Relaxed structures: P2/c ScNbO4(11-1) on P21/c SrNb2O6(011)

2 cells of ScNbO4(11-1) on 1 of SrNb2O6(011), with [011] along [100]; the film is strained by +4.9% and −2.5% in the plane and −0.7% along its normal. The learned potential PET-MAD placed the film on the substrate, for up to three pairs of terminations. DFT then relaxed up to 6 Å on each side of the interface, with the rest of the substrate held and the rest of the film rigid, and the same atoms of each slab alone.

The interface (60 Nb, 208 O, 28 Sc and 16 Sr atoms), relaxed in r2SCAN+rVV10:
312
Lattice="7.6884 0 0 0.068 12.3395 0 0 0 53.76" pbc="T T F"
Sr 5.852 2.685 6.584
O 0.457 5.996 6.643
O 3.548 5.989 6.631
Sr 2.015 7.868 6.834
O 2.014 10.557 7.167
O 0.277 3.164 7.506
O 3.728 3.166 7.504
O 5.855 11.012 7.616
O 4.09 8.848 7.804
O 7.626 8.851 7.796
O 0.28 0.423 7.881
O 3.631 0.425 7.905
O 5.845 4.806 7.879
Nb 0.127 10.934 7.905
Nb 3.847 10.937 7.909
Nb 0.146 4.992 8.071
Nb 3.846 4.99 8.066
O 5.824 1.787 8.736
O 2.001 5.1 8.804
Nb 0.125 2.006 9.288
Nb 3.98 2.013 9.286
O 2.005 8.199 9.39
O 4.329 6.471 9.51
O 7.382 6.472 9.521
O 1.997 2.018 9.599
Nb 0.076 8.268 9.611
Nb 4.057 8.282 9.619
O 0.316 10.611 9.69
O 3.693 10.611 9.698
O 4.153 3.711 10.03
O 7.526 3.698 10.019
O 5.856 8.841 10.027
O 4.259 0.98 10.875
O 7.381 0.97 10.853
Sr 5.862 11.292 10.921
Sr 1.992 4.251 11.218
Sr 5.845 5.147 11.187
O 3.563 8.536 11.585
O 0.425 8.552 11.596
Sr 2.012 10.64 11.621
O 1.949 0.755 12.354
O 0.333 5.719 12.487
O 3.654 5.716 12.483
O 4.205 11.376 12.742
O 7.525 11.377 12.747
Nb 3.713 1.162 12.823
O 5.832 7.374 12.81
Nb 7.643 1.193 12.852
O 0.43 3.023 12.941
O 3.501 3.029 12.971
O 5.798 1.372 13.14
Nb 7.677 7.501 13.125
Nb 3.748 7.507 13.167
O 5.842 4.389 13.641
O 1.983 7.645 13.773
Nb 4.077 4.527 14.247
Nb 0.148 4.532 14.289
O 2.026 10.661 14.274
O 4.323 9.005 14.443
O 7.394 9.01 14.473
O 1.992 4.659 14.604
Nb 0.182 10.841 14.562
Nb 4.111 10.871 14.591
O 0.299 0.656 14.667
O 3.62 0.657 14.672
O 4.171 6.318 14.931
O 7.491 6.314 14.927
O 5.876 11.279 15.06
Sr 5.804 1.401 15.829
O 4.289 3.545 15.841
O 7.36 3.524 15.819
Sr 1.986 6.813 16.213
Sr 5.838 7.75 16.182
Sr 1.952 0.822 16.566
O 0.464 11.039 16.576
O 3.535 11.017 16.554
O 1.949 3.284 17.335
O 0.333 8.248 17.469
O 3.654 8.245 17.464
O 4.137 1.566 17.723
O 7.457 1.567 17.728
Nb 3.713 3.691 17.804
Nb 7.643 3.722 17.833
O 5.832 9.903 17.791
O 0.43 5.553 17.922
O 3.501 5.558 17.952
O 5.798 3.901 18.121
Nb 3.748 10.036 18.148
Nb 7.677 10.03 18.106
O 5.842 6.918 18.622
O 1.983 10.174 18.754
Nb 4.077 7.056 19.228
O 1.958 0.851 19.255
Nb 0.148 7.061 19.27
O 4.323 11.534 19.424
Nb 0.114 1.03 19.543
O 7.394 11.539 19.454
Nb 4.043 1.061 19.572
O 0.299 3.185 19.648
O 1.992 7.188 19.585
O 3.62 3.186 19.653
O 4.171 8.847 19.912
O 7.491 8.843 19.908
O 5.808 1.468 20.041
Sr 5.851 3.919 20.797
O 4.279 6.016 20.792
O 7.412 6.017 20.796
Sr 5.832 10.217 21.216
Sr 1.94 9.408 21.292
O 3.497 1.225 21.513
O 0.329 1.275 21.535
Sr 1.946 3.292 21.499
O 1.98 5.796 22.331
O 3.741 10.775 22.443
O 0.175 10.824 22.507
O 4.144 3.954 22.63
Nb 3.804 6.297 22.734
O 5.757 0.217 22.794
O 7.568 4.005 22.83
Nb 0.081 6.29 22.796
O 3.605 8.109 22.869
O 5.822 6.289 22.972
O 0.263 8.096 22.994
Nb 3.859 0.22 23.092
Nb 7.686 0.267 23.117
O 1.916 0.401 23.453
O 5.782 9.38 24.019
O 1.883 9.666 24.279
Nb 4.045 3.678 24.423
Nb 3.828 9.67 24.371
O 4.103 1.78 24.453
O 7.576 1.857 24.509
Nb 7.689 9.748 24.529
O 3.75 5.689 24.552
O 0.27 5.76 24.642
Nb 0.05 3.743 24.665
O 2.102 3.507 24.758
O 3.925 11.446 24.899
O 7.626 11.534 24.971
O 5.832 3.978 25.186
Sr 5.794 6.949 25.439
Sr 1.98 1.03 25.689
O 3.745 8.457 25.791
O 7.489 8.861 26.209
O 0.65 3.648 27.018
O 7.118 5.989 27.299
O 4.751 10.055 27.457
O 3.33 0.258 27.585
O 4.434 6.527 27.594
O 0.605 0.499 27.702
Sc 3.393 8.391 27.792
O 1.68 7.103 28.049
Nb 1.254 5.189 28.108
O 1.868 9.996 28.084
O 5.625 1.033 28.23
Sc 7.226 2.272 28.203
O 5.556 3.707 28.198
Sc 0.164 8.686 28.231
Nb 5.728 5.62 28.495
Nb 5.267 11.429 28.464
Sc 4.029 2.322 28.649
Nb 1.964 11.855 28.604
O 2.78 4.297 28.802
O 6.87 10.548 29.009
O 6.345 7.588 29.284
O 2.321 1.554 29.454
O 0.072 4.933 29.518
O 3.85 11.273 29.691
O 3.645 8.225 30.047
O 7.451 2.137 30.193
O 5.026 5.69 30.363
O 1.222 11.921 30.43
O 0.862 8.825 30.498
O 4.598 2.638 30.588
Sc 3.527 4.552 31.097
Nb 5.591 7.594 31.093
Sc 7.505 10.595 31.061
O 5.963 12.251 31.111
O 2.069 6.085 31.156
Nb 1.708 1.465 31.251
Nb 2.292 7.983 31.383
O 5.744 9.476 31.396
Nb 6.059 1.769 31.484
O 1.853 3.353 31.482
Sc 0.35 4.873 31.562
Sc 4.259 10.993 31.625
O 7 6.712 32
O 3.145 0.549 32.063
O 6.525 3.714 32.274
O 2.719 9.877 32.26
O 4.162 7.369 32.432
O 0.212 1.202 32.491
O 3.874 4.386 33.13
O 0.064 10.555 33.13
O 5.31 1.835 33.308
O 1.5 8.005 33.308
O 1.025 5 33.574
O 4.903 11.169 33.574
Sc 3.807 0.692 34.081
Nb 5.814 3.735 34.126
Sc 7.685 6.862 34.081
Nb 2.004 9.905 34.126
O 2.301 2.246 34.19
O 6.179 8.416 34.19
Nb 2.458 4.129 34.431
O 5.97 5.618 34.368
Nb 6.336 10.298 34.431
O 2.16 11.788 34.368
Sc 0.59 1.001 34.477
Sc 4.468 7.17 34.477
O 7.243 2.864 34.984
O 3.433 9.034 34.984
O 2.959 6.031 35.247
O 6.838 12.201 35.247
O 4.396 3.478 35.426
O 0.586 9.648 35.426
O 4.086 0.562 36.11
O 0.276 6.732 36.11
O 1.712 4.182 36.287
O 5.59 10.351 36.287
O 1.237 1.177 36.553
O 5.115 7.346 36.553
Sc 0.209 3.039 37.061
Nb 2.216 6.082 37.105
Sc 4.087 9.208 37.061
Nb 6.094 12.251 37.105
O 6.391 4.593 37.17
O 2.581 10.763 37.17
O 6.182 1.795 37.347
O 2.372 7.965 37.347
Nb 2.67 0.306 37.411
Nb 6.548 6.475 37.411
Sc 4.68 3.347 37.456
Sc 0.87 9.517 37.456
O 3.645 5.211 37.963
O 7.523 11.381 37.963
O 3.171 2.208 38.227
O 7.05 8.378 38.227
O 0.798 5.824 38.405
O 4.676 11.994 38.405
O 0.487 2.909 39.089
O 4.366 9.079 39.089
O 1.924 0.359 39.266
O 5.802 6.528 39.266
O 5.327 3.523 39.532
O 1.517 9.693 39.532
Sc 4.299 5.385 40.04
Sc 0.489 11.555 40.04
O 6.603 0.77 40.149
Nb 2.428 2.259 40.084
O 2.793 6.94 40.149
Nb 6.306 8.428 40.084
O 2.583 4.142 40.326
O 6.462 10.312 40.326
Nb 6.76 2.652 40.39
Sc 1.082 5.694 40.435
Nb 2.95 8.822 40.39
Sc 4.96 11.864 40.435
O 3.857 1.388 40.943
O 0.046 7.558 40.943
O 7.261 4.555 41.206
O 3.451 10.724 41.206
O 1.01 2.001 41.384
O 4.888 8.171 41.384
O 4.578 5.256 42.068
O 0.767 11.425 42.068
O 6.025 2.704 42.236
O 2.214 8.873 42.236
O 1.719 5.866 42.489
O 5.597 12.035 42.489
Sc 4.489 1.59 42.928
Sc 0.678 7.76 42.928
O 2.996 3.102 43.105
Nb 6.487 4.606 43.051
O 6.874 9.272 43.105
Nb 2.677 10.775 43.051
O 2.803 0.296 43.328
O 6.681 6.466 43.328
Nb 3.135 5.005 43.371
Nb 7.014 11.175 43.371
Sc 1.302 1.827 43.459
Sc 5.18 7.996 43.459
O 0.231 3.717 43.957
O 4.109 9.887 43.957
O 7.532 0.65 44.205
O 3.722 6.819 44.205
O 5.117 4.281 44.372
O 1.307 10.451 44.372
O 4.874 1.371 44.892
O 1.064 7.541 44.892
O 2.454 4.94 45.208
O 6.332 11.11 45.208
O 1.988 2.014 45.533
O 5.867 8.184 45.533
Sc 0.822 3.908 45.899
Sc 4.7 10.078 45.899
Nb 6.832 0.661 46.16
Nb 3.614 1.209 46.224
Nb 3.021 6.831 46.16
Nb 7.492 7.379 46.224
O 7.056 5.377 46.321
O 3.245 11.547 46.321
O 6.973 2.612 46.448
Sc 5.338 4.166 46.381
O 3.163 8.782 46.448
Sc 1.528 10.336 46.381
O 4.365 5.891 46.961
O 0.554 12.061 46.961
O 5.349 0.331 47.196
O 4.061 2.727 47.175
O 1.539 6.501 47.196
O 0.251 8.897 47.175

The strained slab of P2/c ScNbO4(11-1) alone (28 Nb, 112 O and 28 Sc atoms), relaxed in r2SCAN+rVV10:
168
Lattice="7.6884 0 0 0.068 12.3395 0 0 0 33.6" pbc="T T F"
O 7.212 6.052 6.846
O 3.402 12.223 6.847
O 0.812 3.676 6.866
O 4.691 9.845 6.866
O 0.509 0.5 7.096
O 4.387 6.67 7.096
O 5.592 3.799 7.62
O 1.782 9.969 7.62
O 5.494 1.036 7.716
Sc 7.22 2.232 7.653
O 1.684 7.205 7.716
Sc 3.41 8.401 7.653
Nb 1.259 5.193 7.809
Nb 5.137 11.362 7.809
Nb 5.739 5.745 7.898
Nb 1.928 11.915 7.898
Sc 4.061 2.502 8.15
Sc 0.251 8.672 8.15
O 2.875 4.386 8.518
O 6.753 10.555 8.518
O 2.425 1.462 8.843
O 6.304 7.632 8.842
O 7.698 5.031 9.152
O 3.887 11.201 9.152
O 7.448 2.113 9.659
O 3.638 8.283 9.659
O 5.016 5.758 9.852
O 1.205 11.928 9.852
O 4.64 2.683 10.097
O 0.83 8.853 10.097
Sc 3.572 4.557 10.588
Sc 7.45 10.727 10.588
Nb 1.723 1.401 10.669
O 2.071 6.104 10.72
Nb 5.602 7.571 10.669
O 5.949 12.274 10.72
O 1.872 3.301 10.945
O 5.75 9.47 10.945
Nb 6.087 1.794 11.004
Nb 2.276 7.963 11.004
Sc 0.385 4.82 11.122
Sc 4.263 10.989 11.122
O 3.138 0.537 11.56
O 7.016 6.706 11.56
O 6.539 3.708 11.811
O 2.729 9.878 11.811
O 0.259 1.196 11.985
O 4.137 7.366 11.985
O 3.878 4.389 12.665
O 0.068 10.559 12.665
O 5.314 1.839 12.842
O 1.504 8.008 12.842
O 1.029 5.003 13.108
O 4.907 11.173 13.108
Sc 3.811 0.696 13.616
Sc 7.689 6.865 13.616
O 2.305 2.25 13.725
Nb 5.818 3.739 13.66
O 6.183 8.42 13.725
Nb 2.008 9.908 13.66
O 5.974 5.622 13.902
O 2.163 11.792 13.902
Sc 0.594 1.004 14.011
Nb 2.462 4.132 13.966
Sc 4.472 7.174 14.011
Nb 6.34 10.302 13.966
O 7.247 2.868 14.519
O 3.437 9.038 14.519
O 2.963 6.035 14.782
O 6.841 12.204 14.782
O 4.4 3.481 14.96
O 0.59 9.651 14.96
O 4.09 0.566 15.644
O 0.279 6.736 15.644
O 1.716 4.185 15.822
O 5.594 10.355 15.822
O 1.241 1.18 16.087
O 5.119 7.35 16.087
Sc 0.212 3.042 16.595
Nb 2.22 6.085 16.64
Sc 4.091 9.212 16.595
Nb 6.098 12.255 16.64
O 6.395 4.596 16.704
O 2.584 10.766 16.704
Nb 2.673 0.309 16.945
O 6.185 1.799 16.881
Nb 6.552 6.479 16.945
O 2.375 7.968 16.881
Sc 4.684 3.351 16.991
Sc 0.874 9.521 16.991
O 3.648 5.215 17.498
O 7.527 11.384 17.498
O 3.175 2.212 17.761
O 7.053 8.381 17.761
O 0.802 5.828 17.939
O 4.68 11.998 17.939
O 0.491 2.913 18.623
O 4.369 9.082 18.623
O 1.927 0.362 18.801
O 5.806 6.532 18.801
O 5.331 3.527 19.067
O 1.521 9.697 19.067
Nb 2.432 2.262 19.619
Sc 4.303 5.389 19.574
Nb 6.31 8.432 19.619
Sc 0.492 11.559 19.574
O 6.607 0.773 19.683
O 2.796 6.943 19.683
Nb 6.764 2.656 19.924
O 2.587 4.145 19.861
Nb 2.953 8.826 19.924
O 6.465 10.315 19.861
Sc 1.085 5.698 19.97
Sc 4.964 11.867 19.97
O 3.86 1.391 20.477
O 0.05 7.561 20.477
O 7.265 4.558 20.74
O 3.455 10.728 20.74
O 1.014 2.005 20.919
O 4.892 8.175 20.919
O 4.581 5.259 21.602
O 0.771 11.429 21.602
O 6.028 2.707 21.77
O 2.218 8.877 21.77
O 1.723 5.869 22.024
O 5.601 12.039 22.024
Sc 4.492 1.594 22.463
Sc 0.682 7.764 22.463
O 3 3.106 22.639
Nb 6.491 4.609 22.586
O 6.878 9.276 22.639
Nb 2.681 10.779 22.586
O 2.806 0.3 22.863
Nb 3.139 5.008 22.905
O 6.685 6.47 22.863
Nb 7.017 11.178 22.905
Sc 1.306 1.83 22.993
Sc 5.184 8 22.993
O 0.235 3.72 23.492
O 4.113 9.89 23.492
O 7.536 0.653 23.74
O 3.726 6.823 23.74
O 5.12 4.285 23.906
O 1.31 10.454 23.906
O 4.878 1.375 24.427
O 1.068 7.545 24.427
O 2.457 4.944 24.743
O 6.336 11.114 24.743
O 1.992 2.017 25.067
O 5.87 8.187 25.067
Sc 0.826 3.912 25.434
Sc 4.704 10.081 25.434
Nb 6.835 0.665 25.694
Nb 3.025 6.835 25.694
Nb 3.618 1.212 25.758
Nb 7.496 7.382 25.758
Sc 5.342 4.17 25.915
O 7.059 5.381 25.855
Sc 1.531 10.339 25.915
O 3.249 11.55 25.855
O 6.977 2.616 25.983
O 3.167 8.785 25.983
O 4.368 5.895 26.495
O 0.558 12.065 26.495
O 5.353 0.335 26.73
O 4.065 2.731 26.709
O 1.542 6.505 26.73
O 0.254 8.901 26.709

The interface (60 Nb, 208 O, 28 Sc and 16 Sr atoms), relaxed in r2SCAN+rVV10:
312
Lattice="7.6884 0 0 0.068 12.3395 0 0 0 53.76" pbc="T T F"
Sr 1.991 1.761 6.633
O 0.423 5.968 6.618
O 3.599 5.958 6.619
Sr 2.027 7.786 6.865
O 2.042 10.534 7.111
O 0.285 3.145 7.491
O 3.701 3.142 7.492
O 0.355 0.368 7.725
O 5.856 10.974 7.673
O 3.623 0.388 7.761
O 4.095 8.832 7.815
O 7.663 8.843 7.794
Nb 0.084 10.879 7.9
Nb 3.833 10.868 7.9
Nb 0.107 4.96 8.04
Nb 3.9 4.954 8.047
O 5.848 4.943 8.157
O 5.847 1.675 8.775
O 2.004 5.086 8.756
O 1.982 1.916 9.338
Nb 0.034 1.985 9.279
Nb 4.052 1.98 9.254
O 2.015 8.249 9.418
O 4.233 6.468 9.582
O 7.479 6.474 9.577
Nb 0.081 8.264 9.648
Nb 4.036 8.268 9.658
O 0.306 10.637 9.685
O 3.672 10.629 9.691
O 4.156 3.649 10.037
O 7.541 3.649 10.046
O 5.862 8.827 10.027
O 7.411 0.945 10.865
O 4.222 0.958 10.869
Sr 5.855 11.293 10.922
Sr 1.999 4.279 11.19
Sr 5.846 5.15 11.152
O 0.429 8.57 11.61
O 3.57 8.565 11.606
Sr 2.008 10.664 11.623
O 1.949 0.755 12.359
O 0.333 5.719 12.492
O 3.654 5.716 12.488
O 4.205 11.376 12.746
Nb 3.713 1.162 12.827
O 5.832 7.374 12.815
O 7.525 11.377 12.752
Nb 7.643 1.193 12.856
O 0.43 3.023 12.946
O 3.501 3.029 12.976
O 5.798 1.372 13.145
Nb 7.677 7.501 13.13
Nb 3.748 7.507 13.171
O 5.842 4.389 13.646
O 1.983 7.645 13.777
Nb 0.148 4.532 14.293
Nb 4.077 4.527 14.252
O 2.026 10.661 14.278
O 4.323 9.005 14.447
O 7.394 9.01 14.478
O 1.992 4.659 14.608
Nb 0.182 10.841 14.567
Nb 4.111 10.871 14.596
O 0.299 0.656 14.671
O 3.62 0.657 14.677
O 4.171 6.318 14.935
O 7.491 6.314 14.931
O 5.876 11.279 15.065
Sr 5.804 1.401 15.833
O 4.289 3.545 15.846
O 7.36 3.524 15.824
Sr 1.986 6.813 16.218
Sr 5.838 7.75 16.186
Sr 1.952 0.822 16.571
O 0.464 11.039 16.58
O 3.535 11.017 16.558
O 1.949 3.284 17.34
O 0.333 8.248 17.473
O 3.654 8.245 17.469
O 4.137 1.566 17.727
O 7.457 1.567 17.733
Nb 3.713 3.691 17.808
Nb 7.643 3.722 17.838
O 5.832 9.903 17.796
O 0.43 5.553 17.927
O 3.501 5.558 17.957
O 5.798 3.901 18.126
Nb 7.677 10.03 18.111
Nb 3.748 10.036 18.152
O 5.842 6.918 18.627
O 1.983 10.174 18.758
Nb 4.077 7.056 19.233
O 1.958 0.851 19.26
Nb 0.148 7.061 19.275
O 4.323 11.534 19.429
Nb 0.114 1.03 19.548
O 7.394 11.539 19.459
Nb 4.043 1.061 19.577
O 1.992 7.188 19.59
O 0.299 3.185 19.652
O 3.62 3.186 19.658
O 4.171 8.847 19.916
O 7.491 8.843 19.912
O 5.808 1.468 20.046
Sr 5.854 3.924 20.79
O 4.275 6.03 20.799
O 7.411 6.018 20.801
Sr 1.95 9.367 21.271
Sr 5.816 10.226 21.256
O 0.352 1.242 21.55
O 3.47 1.222 21.512
Sr 1.954 3.316 21.51
O 1.98 5.8 22.331
O 3.668 10.775 22.438
O 0.24 10.79 22.49
O 4.179 4.002 22.613
Nb 3.804 6.296 22.746
O 7.56 3.989 22.801
Nb 0.077 6.26 22.812
O 3.594 8.109 22.936
O 5.75 0.165 22.954
O 5.818 6.315 22.974
O 0.314 8.074 23.017
Nb 3.636 0.213 23.109
Nb 7.661 0.222 23.108
O 1.877 0.434 23.626
O 5.798 9.311 23.971
O 4.14 1.803 24.376
Nb 4.064 3.684 24.402
O 1.934 9.615 24.413
Nb 3.87 9.635 24.423
O 7.422 1.822 24.518
Nb 7.713 9.645 24.512
O 2.058 3.538 24.563
Nb 0.143 3.657 24.62
O 0.222 5.72 24.643
O 3.728 5.701 24.567
O 4.043 11.416 24.857
O 7.513 11.424 24.935
O 5.79 3.941 25.203
Sr 5.798 6.872 25.459
Sr 5.668 0.524 25.735
O 3.973 8.639 26.019
O 7.49 8.757 26.18
O 0.708 3.675 26.962
O 5.421 10.807 27.08
O 7.163 5.977 27.337
O 3.324 0.509 27.465
O 4.433 6.433 27.596
O 0.456 0.402 27.688
Sc 3.346 8.268 27.909
O 1.73 7.061 28.028
O 1.952 9.978 27.987
Nb 1.287 5.126 28.074
O 5.605 3.647 28.153
Sc 0.211 8.629 28.183
O 5.706 1.091 28.271
Sc 7.394 2.305 28.272
Nb 2.035 11.922 28.358
Sc 3.949 2.292 28.542
Nb 5.743 5.533 28.484
Nb 5.619 11.509 28.654
O 2.827 4.232 28.77
O 7.024 10.302 29.107
O 6.377 7.508 29.279
O 2.232 1.55 29.369
O 0.122 4.735 29.473
O 3.976 11.109 29.518
O 3.722 8.128 30.036
O 7.476 2.058 30.235
O 5.072 5.58 30.35
O 1.327 11.83 30.293
O 4.599 2.516 30.534
O 0.966 8.658 30.468
Sc 7.718 10.447 31.042
O 6.013 12.132 30.977
Sc 3.574 4.411 31.061
O 2.113 5.941 31.108
Nb 5.673 7.503 31.077
Nb 1.734 1.303 31.21
Nb 6.041 1.657 31.435
Nb 2.363 7.818 31.387
O 5.834 9.364 31.398
O 1.903 3.207 31.462
Sc 0.4 4.71 31.525
Sc 4.294 10.855 31.516
O 3.216 0.414 31.994
O 7.067 6.573 31.968
O 6.548 3.579 32.235
O 2.743 9.775 32.214
O 0.262 1.017 32.447
O 4.201 7.257 32.409
O 3.92 4.249 33.092
O 0.11 10.419 33.092
O 5.356 1.699 33.27
O 1.546 7.868 33.27
O 1.071 4.863 33.535
O 4.949 11.033 33.535
Sc 3.853 0.556 34.043
Sc 0.043 6.725 34.043
Nb 5.86 3.599 34.088
Nb 2.05 9.768 34.088
O 2.347 2.11 34.152
O 6.225 8.28 34.152
O 6.016 5.482 34.33
O 2.206 11.652 34.33
Sc 0.636 0.864 34.439
Nb 2.504 3.992 34.393
Sc 4.514 7.034 34.439
Nb 6.382 10.162 34.393
O 7.289 2.728 34.946
O 3.479 8.898 34.946
O 3.006 5.895 35.209
O 6.884 12.064 35.209
O 4.442 3.341 35.387
O 0.632 9.511 35.387
O 4.132 0.426 36.071
O 0.322 6.596 36.071
O 1.758 4.045 36.249
O 5.636 10.215 36.249
O 1.283 1.04 36.515
O 5.161 7.21 36.515
Sc 0.255 2.902 37.022
Sc 4.133 9.072 37.022
O 6.437 4.457 37.131
Nb 2.262 5.945 37.067
O 2.627 10.626 37.131
Nb 6.14 12.115 37.067
O 6.228 1.659 37.309
O 2.417 7.829 37.309
Nb 2.716 0.169 37.372
Sc 4.726 3.211 37.418
Nb 6.594 6.339 37.372
Sc 0.916 9.381 37.418
O 3.691 5.075 37.925
O 7.569 11.244 37.925
O 3.217 2.072 38.188
O 7.096 8.241 38.188
O 0.844 5.688 38.367
O 4.722 11.858 38.367
O 0.533 2.773 39.051
O 4.412 8.943 39.051
O 1.97 0.222 39.228
O 5.848 6.392 39.228
O 5.373 3.387 39.494
O 1.563 9.556 39.494
Nb 2.474 2.122 40.046
Sc 4.345 5.249 40.001
Nb 6.352 8.292 40.046
Sc 0.535 11.419 40.001
O 6.649 0.633 40.11
O 2.839 6.803 40.11
O 2.629 4.005 40.288
O 6.508 10.175 40.288
Nb 6.806 2.516 40.352
Sc 1.128 5.558 40.397
Nb 2.996 8.686 40.352
Sc 5.006 11.727 40.397
O 3.903 1.252 40.904
O 0.092 7.421 40.904
O 7.307 4.418 41.167
O 3.497 10.588 41.167
O 1.056 1.865 41.346
O 4.934 8.035 41.346
O 4.624 5.119 42.03
O 0.813 11.289 42.03
O 6.071 2.567 42.198
O 2.26 8.737 42.198
O 1.765 5.729 42.451
O 5.644 11.899 42.451
Sc 4.535 1.454 42.89
Sc 0.725 7.624 42.89
Nb 6.534 4.469 43.013
Nb 2.723 10.639 43.013
O 3.042 2.966 43.067
O 6.92 9.136 43.067
O 2.849 0.16 43.29
Nb 3.181 4.868 43.333
O 6.727 6.33 43.29
Nb 7.06 11.038 43.333
Sc 1.348 1.69 43.42
Sc 5.226 7.86 43.42
O 0.277 3.58 43.919
O 4.155 9.75 43.919
O 7.578 0.513 44.167
O 3.768 6.683 44.167
O 5.163 4.145 44.333
O 1.353 10.314 44.333
O 4.92 1.235 44.854
O 1.11 7.405 44.854
O 2.5 4.804 45.17
O 6.378 10.973 45.17
O 2.034 1.877 45.495
O 5.912 8.047 45.495
Sc 0.868 3.772 45.861
Sc 4.746 9.941 45.861
Nb 6.878 0.525 46.122
Nb 3.067 6.695 46.122
Nb 3.66 1.073 46.185
Nb 7.538 7.242 46.185
Sc 5.384 4.03 46.343
O 7.102 5.241 46.283
Sc 1.574 10.199 46.343
O 3.291 11.411 46.283
O 7.019 2.476 46.41
O 3.209 8.645 46.41
O 4.411 5.755 46.922
O 0.6 11.925 46.922
O 4.107 2.591 47.136
O 0.297 8.761 47.136
O 5.395 0.195 47.157
O 1.585 6.364 47.157
